Relaxed structures: P-4m2 Si3Ge(112) [diamond structure (110)] on F-43m ScNiSb(110)

2 cells of Si3Ge(112) on 3 of ScNiSb(110), with [11-1] along [1-1-2]; the film is strained by −4.0% and −4.2% in the plane and +2.8% along its normal. The learned potential PET-MAD placed the film on the substrate, for up to three pairs of terminations. DFT then relaxed up to 6 Å on each side of the interface, with the rest of the substrate held and the rest of the film rigid, and the same atoms of each slab alone.

The interface (Ge24H8Ni33Sb33Sc33Si72), relaxed in r2SCAN+rVV10:
203
Lattice="4.2891 6.0657 0 -8.5783 6.0657 0 0 0 60.48" pbc="T T F"
Sb 0 3.015 6.789
Sb -4.289 9.081 6.789
Sb 0 9.081 6.789
Sc -4.288 6.031 6.992
Sc 0.001 6.031 6.992
Sc -4.288 12.096 6.992
Ni -2.145 4.454 7.091
Ni 2.144 4.454 7.091
Ni -2.145 10.52 7.091
Sc -2.142 3.027 9.041
Sc -6.431 9.093 9.041
Sc -2.142 9.093 9.041
Ni 0 1.508 9.086
Sb -6.434 6.076 9.071
Sb -2.145 6.076 9.071
Sb 2.144 6.076 9.071
Ni -4.289 7.574 9.086
Ni 0 7.574 9.086
Sc 0.002 0.001 11.206
Sb -4.29 3.034 11.204
Sb -0.001 3.034 11.204
Ni -2.145 4.547 11.206
Ni 2.144 4.547 11.206
Sc -4.287 6.067 11.206
Sc 0.002 6.067 11.206
Sb -4.29 9.1 11.204
Ni -2.145 10.612 11.206
Ni 0 1.516 13.332
Sc -2.145 3.033 13.332
Sc 2.145 3.033 13.332
Sb -6.434 6.066 13.332
Sb -2.145 6.066 13.332
Sb 2.145 6.066 13.332
Ni -4.289 7.582 13.332
Ni 0 7.582 13.332
Sc -2.145 9.099 13.332
Sc 0 0 15.477
Sb -4.289 3.033 15.477
Sb 0 3.033 15.477
Ni -6.434 4.549 15.477
Ni -2.145 4.549 15.477
Ni 2.145 4.549 15.477
Sc -4.289 6.066 15.477
Sc 0 6.066 15.477
Sb -4.289 9.099 15.477
Ni 0 1.516 17.621
Sc -2.145 3.033 17.621
Sc 2.145 3.033 17.621
Sb -6.434 6.066 17.621
Sb -2.145 6.066 17.621
Sb 2.145 6.066 17.621
Ni -4.289 7.582 17.621
Ni 0 7.582 17.621
Sc -2.145 9.099 17.621
Sc 0 0 19.766
Sb -4.289 3.033 19.766
Sb 0 3.033 19.766
Ni -6.434 4.549 19.766
Ni -2.145 4.549 19.766
Ni 2.145 4.549 19.766
Sc -4.289 6.066 19.766
Sc 0 6.066 19.766
Sb -4.289 9.099 19.766
Ni 0 1.516 21.91
Sc -2.145 3.033 21.91
Sc 2.145 3.033 21.91
Sb -6.434 6.066 21.91
Sb -2.145 6.066 21.91
Sb 2.145 6.066 21.91
Ni -4.289 7.582 21.91
Ni 0 7.582 21.91
Sc -2.145 9.099 21.91
Sb -4.284 3.038 24.019
Ni -6.436 4.563 24.031
Ni -2.143 4.552 24.029
Sc -4.296 6.075 24.041
Sc 0 6.065 24.048
Sc 0.005 0.007 24.057
Sb 0.015 3.037 24.067
Ni 2.148 4.54 24.056
Sb -4.307 9.104 24.06
Sc -2.168 3.046 26.141
Sc -2.102 9.102 26.11
Ni 0.027 1.532 26.226
Sb -6.409 6.095 26.197
Sb -2.189 6.08 26.165
Sb 2.156 6.095 26.183
Ni -4.301 7.598 26.203
Ni -0.015 7.585 26.16
Sc 2.131 3.092 26.298
Ni -6.363 4.59 28.218
Ni -2.25 4.615 28.228
Sb -4.145 9.138 28.199
Sb -0.116 2.998 28.33
Sb -4.32 3.061 28.262
Sc -0.039 5.994 28.267
Sc -4.277 12.102 28.419
Sc -4.29 6.097 28.507
Ni 2.086 3.999 29.335
Si -1.762 4.888 30.428
Ge -6.601 5.527 30.383
Si 0.524 7.669 30.507
Si -6.456 7.998 30.6
Ge -1.598 2.522 30.686
Si 0.648 5.251 30.68
Si -4.171 8.374 30.739
Si -4.653 10.637 30.766
Si -5.253 4.825 32.382
Si -2.963 5.419 32.433
Ge -0.698 8.526 32.434
Si -2.884 7.693 32.557
Si -0.787 1.716 32.763
Si 1.379 2.423 32.754
Si 1.233 4.724 32.848
Ge 3.42 5.465 32.855
Si -2.07 4.737 34.539
Si -6.096 5.431 34.543
Si -1.912 2.458 34.646
Si -6.148 7.724 34.649
Si 0.19 7.853 34.585
Ge -3.935 8.464 34.58
Ge 0.116 5.524 34.71
Si -3.981 10.787 34.705
Si -0.879 1.699 36.59
Ge 1.331 2.424 36.617
Si -5.168 4.731 36.59
Si 1.305 4.749 36.629
Ge -2.958 5.457 36.617
Si 3.48 5.471 36.604
Si -2.984 7.782 36.629
Si -0.809 8.504 36.604
Ge -1.881 2.431 38.61
Si -1.907 4.756 38.623
Ge -6.17 5.464 38.61
Si 0.268 5.478 38.597
Si -6.196 7.789 38.623
Si 0.198 7.771 38.584
Si -4.021 8.511 38.597
Si -4.091 10.804 38.584
Si -0.83 1.73 40.616
Si 1.346 2.452 40.591
Si 1.275 4.746 40.577
Si -5.119 4.763 40.616
Si -2.944 5.485 40.591
Ge 3.486 5.471 40.603
Si -3.014 7.779 40.577
Ge -0.804 8.504 40.603
Si -1.866 2.459 42.584
Si -1.936 4.753 42.57
Si -6.155 5.492 42.584
Ge 0.274 5.478 42.597
Si -6.226 7.786 42.57
Si 0.248 7.803 42.609
Ge -4.015 8.511 42.597
Si -4.041 10.836 42.609
Si -0.859 1.727 44.564
Ge 1.351 2.453 44.59
Si -5.148 4.76 44.564
Si 1.325 4.778 44.603
Ge -2.938 5.486 44.59
Si 3.5 5.499 44.577
Si -2.964 7.81 44.603
Si -0.789 8.532 44.577
Ge -1.861 2.46 46.583
Si -1.887 4.785 46.596
Ge -6.15 5.493 46.583
Si 0.288 5.506 46.571
Si -6.176 7.818 46.596
Si 0.218 7.8 46.557
Si -4.001 8.539 46.571
Si -4.071 10.833 46.557
Si 1.288 4.754 48.54
Si -3.002 7.787 48.54
Si -0.815 1.754 48.586
Si 1.361 2.465 48.558
Si -5.104 4.787 48.586
Si -2.928 5.498 48.558
Ge 3.493 5.494 48.567
Ge -0.796 8.526 48.567
Si -1.857 2.465 50.541
Si -1.933 4.76 50.536
Si -6.147 5.498 50.541
Si -6.222 7.793 50.536
Ge 0.289 5.482 50.56
Si 0.253 7.816 50.565
Ge -4 8.515 50.56
Si -4.036 10.849 50.565
Si -0.873 1.731 52.524
Si -5.162 4.764 52.524
Si 3.513 5.504 52.527
Si -0.776 8.537 52.527
Ge 1.341 2.448 52.55
Si 1.343 4.771 52.559
Ge -2.948 5.481 52.55
Si -2.946 7.804 52.559
H -1.641 2.263 53.688
H -2.166 4.892 53.732
H -5.93 5.296 53.688
H 0.566 5.322 53.707
H -6.455 7.925 53.732
H -0.005 8.026 53.699
H -3.724 8.355 53.707
H -4.294 11.059 53.699

The strained slab of P-4m2 Si3Ge(112) [diamond structure (110)] alone (Ge24H8Si72), relaxed in r2SCAN+rVV10:
104
Lattice="4.2891 6.0657 0 -8.5783 6.0657 0 0 0 38.4" pbc="T T F"
Ge -1.414 2.455 7.411
Ge -5.972 5.108 7.412
Si 0.589 5.503 7.599
Si -3.94 8.173 7.587
Si -1.419 4.668 8.329
Si -5.965 7.278 8.348
Si 0.85 7.716 8.319
Si -3.749 10.342 8.299
Si 1.228 4.648 9.737
Si -2.928 7.881 9.739
Si -0.975 1.686 9.781
Si -5.113 4.944 9.781
Ge -0.699 8.636 9.846
Si 1.26 2.337 9.873
Ge 3.459 5.398 9.856
Si -2.887 5.573 9.886
Si -1.878 2.445 11.825
Si -6.149 5.504 11.826
Ge 0.3 5.46 11.808
Ge -3.978 8.515 11.812
Si -1.924 4.75 11.858
Si -6.217 7.794 11.855
Si 0.231 7.81 11.886
Si -4.046 10.845 11.891
Si -0.874 1.726 13.826
Si -5.163 4.759 13.826
Si 3.486 5.498 13.84
Si -0.803 8.531 13.84
Ge 1.337 2.452 13.853
Si 1.311 4.776 13.865
Ge -2.952 5.484 13.853
Si -2.978 7.809 13.865
Ge -1.875 2.459 15.846
Ge -6.164 5.492 15.846
Si 0.274 5.505 15.833
Si 0.204 7.799 15.82
Si -4.015 8.538 15.833
Si -4.085 10.832 15.82
Si -1.901 4.784 15.859
Si -6.19 7.816 15.859
Si 1.351 2.479 17.827
Si 1.281 4.773 17.813
Si -2.938 5.512 17.827
Ge 3.491 5.499 17.839
Si -3.008 7.806 17.813
Ge -0.798 8.532 17.839
Si -0.824 1.758 17.852
Si -5.113 4.791 17.852
Si -1.861 2.487 19.82
Si -1.931 4.78 19.806
Si -6.15 5.519 19.82
Ge 0.28 5.506 19.832
Si -6.22 7.813 19.806
Si 0.253 7.831 19.845
Ge -4.01 8.539 19.832
Si -4.036 10.864 19.845
Si -0.853 1.754 21.8
Ge 1.357 2.48 21.826
Si -5.143 4.787 21.8
Si 1.331 4.805 21.839
Ge -2.932 5.513 21.826
Si 3.506 5.527 21.813
Si -2.958 7.838 21.839
Si -0.783 8.559 21.813
Ge -1.855 2.487 23.819
Si -1.881 4.812 23.832
Ge -6.144 5.52 23.819
Si 0.294 5.534 23.807
Si -6.17 7.845 23.832
Si 0.224 7.827 23.793
Si -3.995 8.567 23.807
Si -4.065 10.86 23.793
Si -0.809 1.781 25.822
Si 1.367 2.492 25.794
Si -5.098 4.814 25.822
Si 1.293 4.782 25.776
Si -2.922 5.525 25.794
Ge 3.499 5.521 25.803
Si -2.996 7.814 25.776
Ge -0.79 8.554 25.803
Si -1.852 2.493 27.777
Si -1.927 4.788 27.772
Si -6.141 5.525 27.777
Ge 0.295 5.509 27.796
Si -6.216 7.821 27.772
Si 0.258 7.843 27.801
Ge -3.994 8.542 27.796
Si -4.031 10.876 27.801
Si -0.868 1.758 29.76
Ge 1.347 2.475 29.786
Si -5.157 4.791 29.76
Si 1.348 4.798 29.795
Ge -2.942 5.508 29.786
Si 3.518 5.531 29.763
Si -2.941 7.831 29.795
Si -0.771 8.564 29.763
H -1.635 2.29 30.924
H -5.924 5.323 30.924
H 0.571 5.35 30.943
H 0.001 8.053 30.935
H -3.718 8.383 30.943
H -4.288 11.086 30.935
H -2.16 4.919 30.968
H -6.45 7.952 30.968
